Relaxed structures: R-3c Ga2O3(10-11) on I41/a ZrGeO4(001)

2 cells of Ga2O3(10-11) on 2 of ZrGeO4(001), with [1-210] along [100]; the film is strained by +3.6% and −2.4% in the plane and +0.0% along its normal. The learned potential PET-MAD placed the film on the substrate, for up to three pairs of terminations. DFT then relaxed up to 6 Å on each side of the interface, with the rest of the substrate held and the rest of the film rigid, and the same atoms of each slab alone.

The interface (36 Ga, 14 Ge, 110 O and 14 Zr atoms), relaxed in r2SCAN+rVV10:
174
Lattice="4.8685 0 0 0 9.7371 0 0 0 50.4" pbc="T T F"
O 1.043 1.234 6.684
O 3.822 3.633 6.684
O 1.043 6.102 6.684
O 3.822 8.502 6.684
Ge 0 4.867 7.418
Ge 0 9.735 7.418
Zr 2.433 2.433 7.646
Zr 2.433 7.302 7.646
O 3.622 0.885 8.356
O 1.246 3.982 8.356
O 3.622 5.753 8.356
O 1.246 8.851 8.356
O 1.318 1.591 9.386
O 3.55 3.276 9.386
O 1.318 6.46 9.386
O 3.55 8.145 9.386
Ge 0 2.434 10.21
Zr 2.434 4.867 10.201
Ge 0 7.303 10.21
Zr 2.434 9.736 10.201
O 4.026 1.128 11.062
O 0.843 3.741 11.061
O 4.026 5.996 11.062
O 0.843 8.61 11.061
O 1.594 1.137 11.983
O 3.275 3.732 11.983
O 1.594 6.006 11.983
O 3.275 8.6 11.983
Zr 0 0 12.851
Ge 2.434 2.434 12.851
Zr 0 4.869 12.851
Ge 2.434 7.303 12.851
O 3.732 1.594 13.719
O 1.137 3.275 13.719
O 3.732 6.463 13.719
O 1.137 8.143 13.719
O 1.137 0.84 14.622
O 3.732 4.028 14.622
O 1.137 5.709 14.622
O 3.732 8.897 14.622
Ge 2.434 0 15.489
Zr 0 2.434 15.489
Ge 2.434 4.869 15.489
Zr 0 7.303 15.489
O 3.275 1.297 16.357
O 1.594 3.571 16.357
O 3.275 6.166 16.357
O 1.594 8.44 16.357
O 0.84 1.297 17.26
O 4.028 3.571 17.26
O 0.84 6.166 17.26
O 4.028 8.44 17.26
Ge 0 0 18.128
Zr 2.434 2.434 18.128
Ge 0 4.869 18.128
Zr 2.434 7.303 18.128
O 3.571 0.84 18.996
O 1.297 4.028 18.996
O 3.571 5.709 18.996
O 1.297 8.897 18.996
O 1.305 1.604 19.908
O 3.598 3.321 19.884
O 3.551 8.123 19.896
O 1.309 6.453 19.98
Zr 2.398 9.704 20.745
Ge 0.039 2.511 20.752
Zr 2.49 4.882 20.816
Ge 4.829 7.268 20.786
O 3.974 1.209 21.537
O 0.748 8.645 21.546
O 0.949 3.728 21.672
O 4.026 5.999 21.687
O 3.43 3.738 22.501
O 1.624 1.094 22.571
O 3.154 8.557 22.599
O 1.535 6.103 22.962
Zr 4.761 0.009 23.206
Ge 2.677 2.337 23.284
Zr 0.046 4.832 23.564
Ge 2.38 7.468 23.844
O 3.976 1.55 24.133
O 1.594 3.281 24.271
O 0.785 8.314 24.302
O 3.693 6.381 24.484
O 2.981 8.665 25.274
O 4.647 4.108 25.485
Ga 4.522 7.756 25.833
Ga 1.448 3.09 26.095
O 2.706 1.58 26.409
O 0.763 6.406 26.385
Ga 1.975 9.622 26.574
Ga 4.102 5.165 26.879
O 0.209 9.243 26.937
O 2.368 4.375 27.181
O 3.374 6.938 27.534
O 0.595 2.364 27.59
Ga 3.94 1.392 27.885
Ga 1.672 6.178 27.992
O 2.728 9.546 28.333
O 0.135 4.844 28.504
Ga 4.111 8.254 28.788
Ga 1.562 3.439 28.851
O 3.229 2.595 29.223
O 0.932 7.531 29.183
O 4.862 0.371 29.572
O 2.364 5.253 29.661
Ga 1.669 9.317 30.008
Ga 4.034 4.444 30.08
O 3.132 7.939 30.435
O 0.642 3.053 30.472
Ga 4.09 1.643 30.819
Ga 1.632 6.564 30.868
O 2.371 0.909 31.245
O 4.805 5.777 31.245
O 3.324 3.503 31.686
O 0.89 8.372 31.686
Ga 1.625 2.719 32.081
Ga 4.059 7.588 32.081
O 0.151 1.335 32.496
O 2.586 6.203 32.496
Ga 4.06 4.813 32.904
Ga 1.626 9.681 32.904
O 0.89 4.021 33.304
O 3.325 8.89 33.304
O 2.372 1.757 33.737
O 4.806 6.626 33.737
Ga 4.07 0.969 34.137
Ga 1.636 5.838 34.137
O 3.112 4.449 34.546
O 0.678 9.317 34.546
Ga 1.638 3.063 34.961
Ga 4.072 7.931 34.961
O 4.805 2.279 35.354
O 2.371 7.147 35.354
O 3.324 0.005 35.795
O 0.89 4.873 35.795
Ga 4.059 4.089 36.19
Ga 1.625 8.957 36.19
O 2.586 2.705 36.606
O 0.151 7.573 36.606
Ga 4.06 1.314 37.013
Ga 1.626 6.183 37.013
O 0.89 0.522 37.414
O 3.325 5.391 37.414
O 4.806 3.127 37.846
O 2.372 7.995 37.846
Ga 1.636 2.339 38.247
Ga 4.07 7.207 38.247
O 3.087 0.952 38.596
O 0.652 5.82 38.596
Ga 4.082 4.424 39.083
Ga 1.647 9.293 39.083
O 2.393 3.67 39.474
O 4.827 8.539 39.474
O 0.901 1.373 39.924
O 3.335 6.241 39.924
Ga 4.061 0.598 40.161
Ga 1.627 5.466 40.161
O 0.258 4.102 40.713
O 2.692 8.97 40.713
Ga 1.651 2.702 41.234
Ga 4.085 7.57 41.234
O 3.27 1.788 41.378
O 0.836 6.657 41.378
O 2.573 4.396 42.156
O 0.139 9.265 42.156
Ga 4.382 4.111 42.501
Ga 1.948 8.98 42.501
O 0.462 2.474 42.818
O 2.896 7.343 42.818
Ga 4.136 1.062 42.935
Ga 1.702 5.93 42.935
O 2.673 0.385 43.709
O 0.239 5.254 43.709

The strained slab of R-3c Ga2O3(10-11) alone (36 Ga and 54 O atoms), relaxed in r2SCAN+rVV10:
90
Lattice="4.8685 0 0 0 9.7371 0 0 0 32" pbc="T T F"
O 0.232 3.636 6.836
O 2.667 8.505 6.836
Ga 1.694 2.957 7.61
Ga 4.128 7.825 7.61
O 2.887 1.544 7.727
O 0.453 6.413 7.728
Ga 4.374 4.775 8.047
Ga 1.94 9.643 8.047
O 2.563 4.491 8.39
O 0.129 9.36 8.39
O 0.826 2.229 9.165
O 3.26 7.098 9.165
Ga 4.076 1.316 9.309
Ga 1.642 6.184 9.309
O 0.25 4.784 9.835
O 2.683 9.653 9.835
Ga 1.619 3.418 10.384
Ga 4.053 8.287 10.384
O 3.328 2.644 10.622
O 0.893 7.513 10.622
O 4.822 0.347 11.072
O 2.387 5.215 11.073
Ga 4.075 4.462 11.47
Ga 1.641 9.331 11.47
O 0.644 3.07 11.949
O 3.078 7.938 11.949
Ga 4.065 1.675 12.29
Ga 1.631 6.543 12.29
O 2.363 0.904 12.7
O 4.797 5.773 12.7
O 3.316 3.499 13.141
O 0.881 8.367 13.141
Ga 1.617 2.714 13.536
Ga 4.051 7.583 13.536
O 0.143 1.33 13.952
O 2.578 6.199 13.952
Ga 4.052 4.808 14.359
Ga 1.618 9.677 14.359
O 0.882 4.016 14.76
O 3.316 8.885 14.76
O 2.363 1.752 15.192
O 4.798 6.621 15.192
Ga 4.062 0.964 15.593
Ga 1.628 5.833 15.593
O 3.104 4.444 16.001
O 0.67 9.312 16.001
Ga 1.63 3.058 16.416
Ga 4.064 7.927 16.416
O 4.797 2.274 16.81
O 2.363 7.142 16.81
O 3.316 0 17.251
O 0.881 4.868 17.251
Ga 4.051 4.084 17.646
Ga 1.617 8.953 17.646
O 2.578 2.7 18.061
O 0.143 7.568 18.061
Ga 4.052 1.309 18.468
Ga 1.618 6.178 18.468
O 0.882 0.518 18.869
O 3.316 5.386 18.869
O 4.798 3.122 19.302
O 2.363 7.99 19.302
Ga 1.628 2.334 19.702
Ga 4.062 7.202 19.702
O 3.079 0.947 20.052
O 0.644 5.816 20.052
Ga 4.073 4.419 20.539
Ga 1.639 9.288 20.539
O 2.385 3.665 20.929
O 4.819 8.534 20.929
O 0.893 1.368 21.379
O 3.327 6.236 21.379
Ga 4.053 0.593 21.616
Ga 1.619 5.462 21.616
O 0.25 4.097 22.169
O 2.684 8.966 22.169
Ga 1.643 2.697 22.69
Ga 4.077 7.565 22.69
O 3.262 1.784 22.834
O 0.827 6.652 22.834
O 2.565 4.391 23.611
O 0.131 9.26 23.611
Ga 4.374 4.106 23.956
Ga 1.94 8.975 23.956
O 0.454 2.469 24.273
O 2.888 7.338 24.273
Ga 4.128 1.057 24.391
Ga 1.694 5.926 24.391
O 2.665 0.38 25.164
O 0.231 5.249 25.164
